Relaxed structures from a DFT study of Ti substituting for Al at the metastable form of the coincidence interface of RuAl(110) with O-terminated α-quartz SiO2(0001)

They can include metastable forms and reference structures, such as a clean host or a free molecule. Learned potentials proposed many of the starting structures, and made any amorphous part.

A periodic cell (Al65O72Ru66Si30Ti), relaxed in r2SCAN with the first 38 atoms held:
234
Lattice="0 8.4365 0 -14.9137 0 0 -0.3775 -0.368 24.6038" pbc="T T T"
Si -12.149 1.539 21.187
Si -7.109 1.477 21.15
Si -4.589 5.694 21.161
Si -9.642 5.775 21.164
Si -2.191 1.655 21.312
Si -14.53 5.957 21.252
O -5.841 2.028 22.003
O -3.254 6.054 22.018
O -13.243 0.809 22.143
O -10.845 1.827 22.109
O -10.687 4.999 22.146
O -5.65 5.104 22.238
O -13.221 6.101 22.187
O -8.434 6.204 22.179
O -8.008 0.705 22.294
O -0.905 1.721 22.322
O -3.345 1.263 22.426
O -0.666 5.483 22.448
Al -5.066 1.272 23.49
Al -14.29 1.354 23.508
Al -2.251 5.518 23.451
Ru -9.938 3.483 23.61
Ru -6.444 3.463 23.625
Al -11.145 5.762 23.739
Ru -9.379 7.643 23.668
Ru -12.75 7.711 23.694
Ru -3.587 7.673 23.72
Al -10.987 1.09 23.755
Al -8.199 1.656 23.828
Ru -0.695 3.489 23.822
Al -8.128 5.328 23.751
Al -14.022 5.457 23.793
Ru -6.732 7.784 23.785
Al -2.129 1.328 23.922
Ru -3.637 3.45 23.909
Al -5.231 5.747 23.873
Ru -0.716 7.587 23.914
Ru -12.616 3.34 23.998
Ru -6.234 1.718 1.112
Ru -12.244 1.818 1.06
Ru -3.235 5.91 1.117
Ru -9.239 5.959 1.141
Ru -0.338 6.009 1.15
Ru -9.254 1.73 1.188
Ru -0.241 1.704 1.208
Ru -3.331 1.761 1.196
Al -7.756 3.844 1.171
Ru -12.213 5.926 1.181
Ru -6.293 5.966 1.186
Al -10.736 8.053 1.161
Al -4.747 8.056 1.206
Al -1.737 3.819 1.303
Al -13.813 3.894 1.332
Al -10.629 3.875 1.318
Al -4.838 3.867 1.261
Al -13.65 8.064 1.266
Al -7.773 8.068 1.262
Al -1.85 8.107 1.286
Al -13.685 1.731 3.33
Al -10.754 1.743 3.299
Al -7.719 1.716 3.294
Al -4.795 1.744 3.322
Al -1.787 1.727 3.313
Ru -12.221 3.849 3.345
Ru -9.207 3.828 3.348
Ru -3.275 3.835 3.332
Ru -6.285 3.855 3.317
Al -10.709 5.945 3.3
Al -4.736 5.946 3.27
Al -13.728 5.958 3.308
Al -7.782 5.973 3.298
Al -1.788 5.957 3.307
Ru -12.204 8.055 3.309
Ru -9.26 8.075 3.307
Ru -6.242 8.056 3.317
Ru -3.288 8.066 3.323
Ru -0.284 8.064 3.331
Ru -0.299 3.837 3.385
Ru -12.216 1.722 5.438
Ru -9.233 1.749 5.429
Ru -3.279 1.736 5.436
Ru -0.29 1.733 5.436
Al -10.754 3.836 5.447
Al -4.752 3.848 5.411
Ru -12.216 5.948 5.412
Ru -9.24 5.931 5.435
Ru -0.308 5.941 5.423
Ru -6.245 5.951 5.376
Ru -3.251 5.953 5.412
Al -13.716 8.052 5.439
Al -10.727 8.056 5.415
Al -7.755 8.065 5.401
Al -4.735 8.066 5.417
Al -1.781 8.067 5.431
Ru -6.244 1.749 5.454
Al -13.685 3.836 5.475
Al -7.731 3.843 5.466
Al -1.795 3.833 5.48
Al -4.743 5.968 7.427
Al -13.712 1.716 7.532
Al -10.731 1.728 7.521
Al -7.723 1.727 7.529
Al -1.798 1.745 7.522
Al -13.743 5.945 7.47
Al -10.732 5.932 7.523
Al -7.683 5.961 7.462
Ru -12.215 8.032 7.544
Ru -9.267 8.04 7.516
Ru -6.196 8.08 7.478
Al -4.728 1.738 7.615
Ru -12.205 3.845 7.638
Ru -9.215 3.834 7.597
Ru -6.225 3.838 7.585
Ru -3.306 3.845 7.561
Ru -0.265 3.826 7.567
Al -1.779 5.944 7.597
Ru -3.237 8.068 7.553
Ru -0.317 8.053 7.556
Al -7.725 8.048 9.348
Al -1.785 3.948 9.504
Al -13.714 8.044 9.519
Ru -6.095 6.005 9.64
Al -10.839 8.027 9.645
Al -4.689 8.16 9.614
Ru -12.23 1.696 9.739
Ru -9.262 1.69 9.679
Al -13.78 3.754 9.713
Al -10.576 3.814 9.748
Al -4.807 3.775 9.727
Ru -7.735 3.941 9.652
Ru -12.337 5.876 9.714
Ru -9.141 5.965 9.694
Ru -3.416 5.952 9.686
Al -1.796 7.969 9.681
Ru -6.275 1.701 9.801
Ru -0.316 1.684 9.803
Ru -0.196 5.934 9.82
Ru -3.134 1.778 9.867
Ru -10.763 5.937 11.5
Ru -6.865 8.249 11.547
Ru -9.152 8.011 11.578
Ti -13.832 1.437 11.743
Al -7.812 2.469 11.691
Ru -12.138 3.622 11.686
Al -1.898 5.709 11.71
Al -4.621 1.62 11.85
Ru -10.724 1.766 11.799
Al -1.515 2.615 11.832
Al -6.955 5.621 11.902
Al -13.526 6.388 12.137
O -2.27 4.098 12.673
O -4.971 0.147 12.8
O -7.326 4.139 12.79
O -14.403 8.035 12.771
O -13.529 4.743 12.966
O -10.272 0.274 13.112
O -8.977 2.436 13.093
O -14.961 2.527 13.074
O -4.546 2.821 13.108
O -1.771 6.736 13.098
O -11.998 6.751 13.094
O -6.673 6.728 13.28
Si -3.445 3.718 13.809
Si -0.765 7.739 13.811
Si -14.074 3.599 13.975
Si -8.344 3.627 13.976
Si -5.83 7.918 14.003
Si -11.209 7.78 14.05
O -1.616 0.584 14.36
O -9.418 4.704 14.503
O -4.13 5.017 14.455
O -6.85 0.562 14.65
O -12.269 0.291 14.807
O -12.897 2.82 14.815
O -2.653 2.915 14.968
O -14.962 4.412 15.05
O -14.989 7.075 15.123
O -10.234 7.082 15.137
O -7.469 3.091 15.218
O -4.911 7.367 15.206
Si -2.053 1.562 15.586
Si -12.28 1.615 15.726
Si -9.585 5.742 15.748
Si -7.048 1.649 15.821
Si -4.429 5.93 15.75
Si -14.607 5.735 15.913
O -10.776 1.897 16.275
O -13.038 5.806 16.292
O -0.743 1.932 16.45
O -8.129 5.981 16.399
O -3.152 0.944 16.604
O -5.663 1.839 16.618
O -3.055 6.128 16.568
O -5.581 5.291 16.701
O -8.247 1.156 16.775
O -10.579 5.166 16.891
O -13.201 1.301 17.014
O -0.536 5.618 17.273
Si -9.7 1.434 17.415
Si -4.464 1.232 17.505
Si -12.037 5.479 17.521
Si -7.002 5.491 17.46
Si -14.675 1.473 17.635
Si -2.07 5.659 17.746
O -10.117 0.042 18.126
O -4.905 -0.165 18.175
O -7.436 4.103 18.179
O -2.48 4.186 18.238
O -0.295 0.085 18.266
O -12.571 4.175 18.31
O -9.591 2.615 18.513
O -6.887 6.632 18.599
O -11.995 6.721 18.556
O -4.177 2.281 18.707
O -14.621 2.587 18.806
O -2.125 6.712 18.971
Si -8.515 3.558 19.268
Si -5.925 7.717 19.299
Si -11.046 7.821 19.273
Si -3.42 3.532 19.364
Si -13.573 3.635 19.455
Si -1.138 7.877 19.48
O -6.788 0.485 19.92
O -11.918 0.574 19.915
O -4.43 4.64 19.94
O -9.254 4.823 19.926
O -14.423 4.843 20.105
O -2.074 0.546 20.173
O -7.831 2.745 20.47
O -10.214 7.124 20.466
O -5.101 7.073 20.512
O -12.733 2.94 20.635
O -2.503 3.064 20.62
O -15.023 7.331 20.594

A periodic cell (Al65O72Ru66Si30Ti), relaxed in r2SCAN with the first 38 atoms held:
234
Lattice="0 8.4365 0 -14.9137 0 0 -0.3775 -0.368 24.6038" pbc="T T T"
Si -12.149 1.539 21.187
Si -7.109 1.477 21.15
Si -4.589 5.694 21.161
Si -9.642 5.775 21.164
Si -2.191 1.655 21.312
Si -14.53 5.957 21.252
O -5.841 2.028 22.003
O -3.254 6.054 22.018
O -13.243 0.809 22.143
O -10.845 1.827 22.109
O -10.687 4.999 22.146
O -5.65 5.104 22.238
O -13.221 6.101 22.187
O -8.434 6.204 22.179
O -8.008 0.705 22.294
O -0.905 1.721 22.322
O -3.345 1.263 22.426
O -0.666 5.483 22.448
Al -5.066 1.272 23.49
Al -14.29 1.354 23.508
Al -2.251 5.518 23.451
Ru -9.938 3.483 23.61
Ru -6.444 3.463 23.625
Al -11.145 5.762 23.739
Ru -9.379 7.643 23.668
Ru -12.75 7.711 23.694
Ru -3.587 7.673 23.72
Al -10.987 1.09 23.755
Al -8.199 1.656 23.828
Ru -0.695 3.489 23.822
Al -8.128 5.328 23.751
Al -14.022 5.457 23.793
Ru -6.732 7.784 23.785
Al -2.129 1.328 23.922
Ru -3.637 3.45 23.909
Al -5.231 5.747 23.873
Ru -0.716 7.587 23.914
Ru -12.616 3.34 23.998
Ru -6.243 1.718 1.112
Ru -12.25 1.819 1.057
Ru -3.243 5.91 1.118
Ru -9.246 5.961 1.141
Ru -0.346 6.01 1.149
Ru -9.262 1.73 1.188
Ru -0.249 1.705 1.207
Ru -3.339 1.762 1.191
Al -7.766 3.845 1.17
Ru -12.22 5.928 1.182
Ru -6.3 5.967 1.184
Al -10.743 8.054 1.159
Al -4.757 8.057 1.204
Al -1.746 3.82 1.3
Al -13.821 3.895 1.33
Al -10.636 3.877 1.316
Al -4.847 3.867 1.259
Al -13.658 8.064 1.264
Al -7.782 8.069 1.261
Al -1.859 8.107 1.283
Al -13.693 1.732 3.318
Al -10.769 1.745 3.3
Al -7.74 1.718 3.296
Al -4.812 1.746 3.315
Al -1.806 1.728 3.304
Ru -12.235 3.85 3.34
Ru -9.224 3.83 3.347
Ru -3.293 3.838 3.328
Ru -6.303 3.856 3.313
Al -10.726 5.946 3.303
Al -4.757 5.947 3.269
Al -13.742 5.959 3.306
Al -7.795 5.975 3.296
Al -1.802 5.957 3.309
Ru -12.217 8.056 3.306
Ru -9.278 8.076 3.307
Ru -6.261 8.059 3.315
Ru -3.305 8.066 3.318
Ru -0.299 8.065 3.326
Ru -0.314 3.837 3.38
Ru -12.246 1.719 5.437
Ru -9.264 1.749 5.435
Ru -6.268 1.748 5.447
Ru -3.304 1.737 5.426
Ru -0.305 1.731 5.413
Al -10.779 3.836 5.444
Al -4.78 3.849 5.406
Ru -12.241 5.946 5.415
Ru -9.258 5.934 5.432
Ru -0.324 5.944 5.423
Ru -6.273 5.953 5.382
Ru -3.281 5.954 5.408
Al -13.732 8.05 5.434
Al -10.756 8.057 5.417
Al -7.781 8.068 5.401
Al -4.762 8.066 5.412
Al -1.809 8.066 5.42
Al -13.705 3.839 5.466
Al -7.753 3.841 5.461
Al -1.821 3.837 5.467
Al -4.772 5.967 7.434
Al -13.757 1.714 7.545
Al -10.783 1.729 7.542
Al -7.745 1.728 7.523
Al -1.817 1.745 7.487
Ru -3.343 3.841 7.548
Ru -0.297 3.827 7.539
Al -13.765 5.941 7.492
Al -10.743 5.937 7.501
Al -7.728 5.964 7.477
Ru -9.303 8.057 7.517
Ru -6.231 8.077 7.475
Ru -3.273 8.069 7.542
Ru -0.349 8.051 7.529
Al -4.767 1.738 7.603
Ru -12.243 3.836 7.626
Ru -9.241 3.827 7.583
Ru -6.26 3.843 7.583
Al -1.82 5.943 7.572
Ru -12.254 8.035 7.552
Al -7.76 8.05 9.349
Al -1.817 3.945 9.484
Al -13.784 8.054 9.528
Ru -6.135 6.012 9.636
Al -4.726 8.156 9.604
Ru -9.286 1.688 9.673
Al -13.822 3.788 9.712
Al -10.609 3.807 9.708
Al -4.842 3.784 9.718
Ru -7.782 3.965 9.652
Ru -12.278 5.892 9.669
Ru -3.435 5.948 9.69
Ru -0.267 5.942 9.748
Ru -9.226 5.973 9.722
Al -10.884 8.049 9.673
Al -1.827 7.974 9.661
Ru -12.29 1.714 9.764
Ru -6.312 1.711 9.799
Ru -0.428 1.723 9.758
Ru -3.168 1.772 9.802
Ru -6.86 8.229 11.541
Ru -10.771 5.861 11.636
Ru -9.151 7.985 11.581
Al -7.844 2.481 11.679
Ru -12.091 3.629 11.688
Al -1.823 5.718 11.688
Al -13.874 1.311 11.839
Al -4.657 1.623 11.813
Ru -10.752 1.699 11.775
Al -1.344 2.67 11.829
Al -7.021 5.612 11.893
Ti -13.334 6.228 11.95
O -2.176 4.092 12.669
O -14.332 8.2 12.748
O -4.963 0.154 12.787
O -7.32 4.126 12.806
O -13.459 4.606 12.953
O -10.268 0.254 13.114
O -14.859 2.444 13.098
O -8.989 2.432 13.09
O -4.456 2.813 13.061
O -1.635 6.751 13.058
O -11.907 6.677 13.247
O -6.65 6.714 13.258
Si -3.37 3.703 13.788
Si -0.659 7.778 13.777
Si -14.006 3.516 14.026
Si -8.344 3.607 13.985
Si -5.811 7.901 13.986
Si -11.128 7.768 14.13
O -1.574 0.556 14.376
O -4.066 4.998 14.435
O -9.4 4.701 14.521
O -6.834 0.535 14.649
O -12.202 0.255 14.891
O -12.836 2.788 14.887
O -2.592 2.9 14.956
O -14.901 4.404 15.027
O -14.857 7.075 15.056
O -7.472 3.058 15.225
O -10.106 7.12 15.203
O -4.884 7.341 15.181
Si -1.998 1.548 15.587
Si -4.381 5.911 15.727
Si -12.213 1.585 15.791
Si -7.013 1.625 15.82
Si -9.52 5.735 15.775
Si -14.54 5.74 15.878
O -10.705 1.885 16.305
O -12.977 5.776 16.283
O -0.671 1.919 16.429
O -8.052 5.935 16.4
O -3.008 6.132 16.54
O -3.094 0.95 16.618
O -5.608 1.831 16.579
O -5.512 5.263 16.7
O -8.178 1.126 16.816
O -10.523 5.172 16.918
O -13.138 1.291 17.079
O -0.497 5.647 17.225
Si -9.632 1.422 17.445
Si -4.421 1.245 17.497
Si -11.991 5.476 17.529
Si -6.928 5.472 17.469
Si -14.633 1.478 17.648
Si -2.025 5.671 17.72
O -4.868 -0.139 18.189
O -10.067 0.043 18.165
O -7.367 4.1 18.214
O -2.432 4.205 18.237
O -15.182 0.101 18.282
O -12.528 4.182 18.33
O -9.537 2.624 18.518
O -11.973 6.735 18.543
O -6.831 6.636 18.583
O -4.153 2.315 18.682
O -14.606 2.612 18.798
O -2.093 6.721 18.946
Si -8.478 3.574 19.28
Si -5.897 7.733 19.299
Si -11.034 7.828 19.282
Si -3.39 3.554 19.354
Si -13.554 3.647 19.458
Si -1.124 7.887 19.482
O -6.783 0.493 19.914
O -11.915 0.581 19.91
O -4.408 4.656 19.93
O -9.234 4.839 19.918
O -14.412 4.857 20.093
O -2.075 0.548 20.171
O -7.825 2.759 20.497
O -10.226 7.125 20.485
O -5.094 7.082 20.523
O -12.735 2.944 20.645
O -2.492 3.066 20.616
O -15.023 7.337 20.606

A periodic cell (Al65O72Ru66Si30Ti), relaxed in r2SCAN with the first 38 atoms held:
234
Lattice="0 8.4365 0 -14.9137 0 0 -0.3775 -0.368 24.6038" pbc="T T T"
Si -12.149 1.539 21.187
Si -7.109 1.477 21.15
Si -4.589 5.694 21.161
Si -9.642 5.775 21.164
Si -2.191 1.655 21.312
Si -14.53 5.957 21.252
O -5.841 2.028 22.003
O -3.254 6.054 22.018
O -13.243 0.809 22.143
O -10.845 1.827 22.109
O -10.687 4.999 22.146
O -5.65 5.104 22.238
O -13.221 6.101 22.187
O -8.434 6.204 22.179
O -8.008 0.705 22.294
O -0.905 1.721 22.322
O -3.345 1.263 22.426
O -0.666 5.483 22.448
Al -5.066 1.272 23.49
Al -14.29 1.354 23.508
Al -2.251 5.518 23.451
Ru -9.938 3.483 23.61
Ru -6.444 3.463 23.625
Al -11.145 5.762 23.739
Ru -9.379 7.643 23.668
Ru -12.75 7.711 23.694
Ru -3.587 7.673 23.72
Al -10.987 1.09 23.755
Al -8.199 1.656 23.828
Ru -0.695 3.489 23.822
Al -8.128 5.328 23.751
Al -14.022 5.457 23.793
Ru -6.732 7.784 23.785
Al -2.129 1.328 23.922
Ru -3.637 3.45 23.909
Al -5.231 5.747 23.873
Ru -0.716 7.587 23.914
Ru -12.616 3.34 23.998
Ru -6.238 1.719 1.111
Ru -12.246 1.82 1.059
Ru -3.236 5.914 1.12
Ru -9.242 5.962 1.143
Ru -9.259 1.732 1.188
Ru -0.243 1.707 1.208
Ru -3.334 1.763 1.195
Al -7.761 3.846 1.171
Ru -12.217 5.931 1.183
Ru -6.296 5.969 1.185
Ru -0.342 6.011 1.152
Al -10.74 8.055 1.16
Al -4.75 8.058 1.207
Al -1.74 3.821 1.3
Al -13.816 3.898 1.33
Al -10.635 3.88 1.316
Al -4.841 3.87 1.258
Al -13.655 8.066 1.266
Al -7.776 8.071 1.262
Al -1.854 8.11 1.287
Al -13.687 1.737 3.327
Al -10.767 1.75 3.301
Al -7.727 1.724 3.294
Al -4.805 1.75 3.318
Al -1.791 1.733 3.31
Ru -9.219 3.832 3.344
Ru -3.28 3.841 3.328
Ru -12.229 3.857 3.342
Ru -6.291 3.861 3.31
Al -13.736 5.964 3.309
Al -10.718 5.952 3.303
Al -7.789 5.977 3.3
Al -4.741 5.951 3.269
Al -1.794 5.962 3.319
Ru -12.212 8.062 3.309
Ru -9.269 8.083 3.307
Ru -6.251 8.061 3.318
Ru -3.295 8.072 3.326
Ru -0.291 8.069 3.333
Ru -0.305 3.844 3.382
Ru -12.231 1.731 5.448
Ru -3.289 1.742 5.426
Ru -0.29 1.74 5.429
Ru -9.254 1.761 5.428
Ru -6.257 1.755 5.448
Al -10.773 3.849 5.444
Al -7.739 3.853 5.449
Al -4.759 3.853 5.397
Ru -9.254 5.946 5.431
Ru -12.235 5.958 5.419
Ru -6.251 5.961 5.378
Ru -3.266 5.962 5.422
Ru -0.307 5.955 5.437
Al -13.722 8.062 5.444
Al -10.747 8.066 5.419
Al -7.767 8.075 5.403
Al -4.752 8.076 5.425
Al -1.791 8.072 5.434
Al -13.698 3.847 5.472
Al -1.801 3.846 5.47
Al -7.746 1.74 7.522
Al -1.798 1.752 7.492
Ru -3.315 3.847 7.544
Al -10.762 5.948 7.513
Al -13.735 5.957 7.512
Al -7.705 5.973 7.456
Al -4.758 5.974 7.451
Ru -9.287 8.066 7.513
Ru -6.224 8.087 7.494
Ru -3.256 8.075 7.55
Al -13.74 1.73 7.566
Al -10.762 1.747 7.556
Al -4.745 1.74 7.602
Ru -12.233 3.838 7.627
Ru -0.28 3.842 7.555
Ru -9.23 3.856 7.56
Ru -6.232 3.85 7.553
Al -1.791 5.955 7.597
Ru -12.236 8.061 7.557
Ru -0.326 8.059 7.555
Al -7.766 8.07 9.378
Al -1.796 3.96 9.495
Al -13.739 8.065 9.544
Ru -7.727 3.903 9.616
Ru -9.197 5.971 9.645
Ru -6.19 6.008 9.634
Al -4.718 8.141 9.614
Ru -9.285 1.697 9.697
Al -13.773 3.783 9.711
Al -10.59 3.819 9.669
Al -4.808 3.811 9.697
Ru -12.258 5.901 9.734
Ru -3.396 5.956 9.688
Al -10.846 8.04 9.656
Al -1.798 7.973 9.673
Ru -12.271 1.721 9.822
Ru -6.287 1.731 9.791
Ru -0.421 1.732 9.783
Ru -3.153 1.769 9.786
Ru -0.201 5.945 9.827
Ru -10.632 5.839 11.62
Ru -9.179 8.043 11.596
Ru -6.821 8.207 11.567
Al -7.786 2.538 11.694
Ru -11.976 3.799 11.726
Ti -7.535 5.701 11.682
Al -1.872 5.725 11.703
Al -13.882 1.251 11.839
Al -4.655 1.638 11.793
Ru -10.759 1.785 11.815
Al -1.274 2.713 11.843
Al -13.508 6.368 12.064
O -2.144 4.091 12.7
O -4.963 0.182 12.787
O -7.335 4.106 12.815
O -14.385 8.115 12.772
O -4.43 2.815 13.044
O -13.49 4.734 12.951
O -10.315 0.297 13.117
O -8.97 2.393 13.082
O -14.756 2.458 13.075
O -12.019 6.766 13.064
O -1.741 6.768 13.078
O -6.676 6.761 13.167
Si -3.367 3.707 13.794
Si -0.743 7.762 13.806
Si -13.955 3.588 13.998
Si -8.353 3.579 13.99
Si -11.228 7.769 14.044
Si -5.829 7.904 13.966
O -1.587 0.597 14.372
O -4.072 4.998 14.433
O -9.436 4.652 14.519
O -6.843 0.543 14.64
O -12.272 0.269 14.843
O -12.775 2.842 14.845
O -2.613 2.918 14.987
O -14.896 4.379 15.04
O -10.239 7.047 15.104
O -14.949 7.054 15.082
O -7.491 3.049 15.243
O -4.912 7.333 15.159
Si -2.019 1.565 15.605
Si -12.22 1.601 15.75
Si -9.585 5.721 15.74
Si -4.418 5.906 15.718
Si -7.025 1.615 15.826
Si -14.582 5.723 15.894
O -10.706 1.849 16.274
O -13.021 5.806 16.295
O -8.122 5.969 16.374
O -0.697 1.926 16.451
O -3.112 0.941 16.623
O -5.622 1.826 16.587
O -3.062 6.131 16.561
O -5.577 5.27 16.663
O -8.187 1.103 16.818
O -10.567 5.17 16.906
O -13.153 1.328 17.039
O -0.539 5.614 17.235
Si -9.647 1.403 17.434
Si -6.99 5.488 17.436
Si -4.439 1.233 17.504
Si -12.026 5.481 17.529
Si -14.637 1.476 17.646
Si -2.066 5.665 17.73
O -10.089 0.024 18.148
O -4.889 -0.156 18.179
O -7.423 4.112 18.177
O -2.468 4.196 18.24
O -15.171 0.086 18.271
O -12.56 4.179 18.318
O -9.56 2.605 18.511
O -6.869 6.64 18.565
O -11.994 6.727 18.56
O -4.171 2.293 18.7
O -14.61 2.59 18.816
O -2.106 6.724 18.949
Si -8.5 3.565 19.267
Si -5.921 7.72 19.291
Si -11.044 7.82 19.282
Si -3.412 3.54 19.363
Si -13.564 3.64 19.462
Si -1.122 7.885 19.475
O -6.79 0.483 19.919
O -11.916 0.581 19.91
O -4.424 4.644 19.938
O -9.252 4.825 19.922
O -14.421 4.848 20.1
O -2.064 0.554 20.164
O -7.818 2.754 20.472
O -10.223 7.124 20.48
O -5.106 7.069 20.508
O -12.728 2.946 20.643
O -2.5 3.065 20.62
O -15.022 7.333 20.599

A periodic cell (Al65O72Ru66Si30Ti), relaxed in r2SCAN with the first 38 atoms held:
234
Lattice="0 8.4365 0 -14.9137 0 0 -0.3775 -0.368 24.6038" pbc="T T T"
Si -12.149 1.539 21.187
Si -7.109 1.477 21.15
Si -4.589 5.694 21.161
Si -9.642 5.775 21.164
Si -2.191 1.655 21.312
Si -14.53 5.957 21.252
O -5.841 2.028 22.003
O -3.254 6.054 22.018
O -13.243 0.809 22.143
O -10.845 1.827 22.109
O -10.687 4.999 22.146
O -5.65 5.104 22.238
O -13.221 6.101 22.187
O -8.434 6.204 22.179
O -8.008 0.705 22.294
O -0.905 1.721 22.322
O -3.345 1.263 22.426
O -0.666 5.483 22.448
Al -5.066 1.272 23.49
Al -14.29 1.354 23.508
Al -2.251 5.518 23.451
Ru -9.938 3.483 23.61
Ru -6.444 3.463 23.625
Al -11.145 5.762 23.739
Ru -9.379 7.643 23.668
Ru -12.75 7.711 23.694
Ru -3.587 7.673 23.72
Al -10.987 1.09 23.755
Al -8.199 1.656 23.828
Ru -0.695 3.489 23.822
Al -8.128 5.328 23.751
Al -14.022 5.457 23.793
Ru -6.732 7.784 23.785
Al -2.129 1.328 23.922
Ru -3.637 3.45 23.909
Al -5.231 5.747 23.873
Ru -0.716 7.587 23.914
Ru -12.616 3.34 23.998
Ru -6.239 1.718 1.111
Ru -12.247 1.818 1.059
Ru -3.237 5.911 1.117
Ru -9.243 5.96 1.141
Ru -9.259 1.73 1.187
Ru -0.244 1.705 1.207
Ru -3.332 1.76 1.193
Al -7.761 3.845 1.17
Ru -12.216 5.928 1.182
Ru -6.296 5.967 1.185
Ru -0.341 6.009 1.152
Al -10.741 8.053 1.159
Al -4.751 8.057 1.206
Al -1.74 3.819 1.302
Al -13.815 3.895 1.332
Al -10.635 3.876 1.317
Al -4.841 3.867 1.259
Al -13.655 8.063 1.266
Al -7.777 8.068 1.261
Al -1.852 8.107 1.285
Al -13.691 1.732 3.325
Al -10.767 1.745 3.3
Al -7.73 1.717 3.291
Al -4.802 1.744 3.311
Al -1.788 1.729 3.31
Ru -9.217 3.828 3.345
Ru -3.281 3.835 3.331
Ru -12.229 3.851 3.346
Ru -6.292 3.856 3.312
Al -10.718 5.945 3.302
Al -4.74 5.946 3.268
Al -13.733 5.959 3.31
Al -7.792 5.973 3.295
Al -1.795 5.957 3.312
Ru -12.212 8.056 3.31
Ru -9.271 8.075 3.306
Ru -6.251 8.054 3.315
Ru -3.292 8.067 3.321
Ru -0.29 8.064 3.334
Ru -0.305 3.839 3.384
Ru -12.24 1.722 5.444
Ru -9.255 1.746 5.421
Ru -6.251 1.743 5.434
Ru -3.287 1.736 5.421
Ru -0.289 1.73 5.434
Al -4.764 3.846 5.408
Ru -12.227 5.947 5.42
Ru -9.252 5.931 5.431
Ru -6.257 5.948 5.371
Ru -0.314 5.946 5.429
Ru -3.265 5.952 5.417
Al -13.72 8.05 5.446
Al -10.747 8.056 5.422
Al -7.773 8.065 5.398
Al -4.742 8.063 5.412
Al -1.793 8.065 5.435
Al -13.699 3.84 5.476
Al -10.768 3.836 5.451
Al -7.74 3.839 5.456
Al -1.802 3.836 5.476
Al -4.765 5.96 7.437
Al -10.783 1.732 7.516
Al -7.73 1.725 7.487
Al -1.805 1.745 7.487
Al -13.749 5.948 7.485
Al -10.747 5.931 7.527
Al -7.703 5.96 7.463
Ru -9.283 8.039 7.519
Ru -6.211 8.074 7.464
Al -13.732 1.72 7.58
Al -4.738 1.739 7.584
Ru -12.228 3.843 7.635
Ru -9.214 3.835 7.581
Ru -6.244 3.834 7.576
Ru -3.319 3.846 7.554
Ru -0.281 3.832 7.562
Al -1.792 5.948 7.594
Ru -12.236 8.036 7.565
Ru -3.259 8.065 7.554
Ru -0.327 8.053 7.555
Al -7.712 8.08 9.353
Al -1.803 3.966 9.499
Al -13.751 8.08 9.547
Ru -9.271 1.675 9.594
Ru -6.142 6.005 9.641
Al -4.731 8.155 9.613
Ru -6.288 1.738 9.739
Al -13.777 3.74 9.719
Al -10.59 3.807 9.681
Al -4.819 3.8 9.714
Ru -7.739 3.924 9.669
Ru -12.317 5.887 9.726
Ru -9.179 5.982 9.704
Ru -3.424 5.957 9.691
Al -10.871 8.04 9.68
Al -1.802 7.952 9.672
Ru -12.248 1.705 9.836
Ru -0.45 1.721 9.776
Ru -3.156 1.769 9.8
Ru -0.192 5.931 9.825
Ru -9.129 8.012 11.543
Ti -8.001 2.337 11.61
Ru -10.704 5.831 11.555
Ru -6.776 8.152 11.556
Ru -12.009 3.725 11.709
Al -1.883 5.725 11.698
Al -13.921 1.269 11.83
Al -4.687 1.637 11.786
Ru -10.632 1.759 11.805
Al -1.326 2.696 11.842
Al -7.132 5.581 11.876
Al -13.487 6.369 12.089
O -2.185 4.089 12.69
O -4.985 0.175 12.795
O -7.433 4.111 12.796
O -14.383 8.114 12.771
O -13.493 4.729 12.942
O -4.481 2.824 13.04
O -10.251 0.224 13.079
O -14.8 2.467 13.077
O -12 6.744 13.095
O -1.731 6.755 13.081
O -6.635 6.686 13.235
O -9.114 2.412 13.274
Si -3.403 3.705 13.788
Si -0.741 7.76 13.807
Si -13.981 3.595 13.988
Si -8.386 3.614 14.031
Si -11.202 7.774 14.042
Si -5.833 7.896 13.988
O -1.597 0.59 14.368
O -4.1 5 14.434
O -6.867 0.533 14.632
O -9.414 4.732 14.562
O -12.25 0.318 14.778
O -12.804 2.863 14.847
O -2.644 2.906 14.971
O -14.917 4.401 15.026
O -14.943 7.069 15.09
O -7.449 3.082 15.235
O -10.244 7.102 15.161
O -4.902 7.349 15.181
Si -2.03 1.563 15.597
Si -12.229 1.618 15.73
Si -4.418 5.91 15.728
Si -7.032 1.628 15.811
Si -9.577 5.778 15.788
Si -14.582 5.73 15.894
O -10.728 1.872 16.284
O -13.019 5.803 16.294
O -0.709 1.937 16.441
O -8.114 6.023 16.421
O -3.112 0.938 16.625
O -5.625 1.805 16.572
O -3.051 6.12 16.554
O -5.575 5.281 16.679
O -8.204 1.132 16.798
O -10.558 5.201 16.941
O -13.17 1.303 17.006
O -0.533 5.615 17.239
Si -9.661 1.414 17.43
Si -4.443 1.229 17.5
Si -12.031 5.493 17.539
Si -6.984 5.496 17.46
Si -14.644 1.475 17.63
Si -2.061 5.662 17.731
O -10.091 0.027 18.141
O -4.885 -0.158 18.186
O -7.427 4.109 18.176
O -2.465 4.194 18.242
O -15.183 0.09 18.262
O -12.557 4.185 18.325
O -9.567 2.606 18.517
O -6.852 6.625 18.607
O -12.014 6.742 18.566
O -4.182 2.301 18.687
O -14.601 2.589 18.799
O -2.108 6.724 18.946
Si -8.503 3.564 19.268
Si -5.908 7.723 19.306
Si -11.045 7.825 19.279
Si -3.417 3.54 19.359
Si -13.565 3.639 19.461
Si -1.124 7.885 19.471
O -6.785 0.487 19.919
O -11.912 0.588 19.908
O -4.427 4.65 19.932
O -9.25 4.825 19.924
O -14.427 4.843 20.103
O -2.063 0.553 20.165
O -7.819 2.753 20.473
O -10.223 7.122 20.475
O -5.091 7.083 20.525
O -12.734 2.944 20.645
O -2.509 3.062 20.617
O -15.02 7.331 20.591
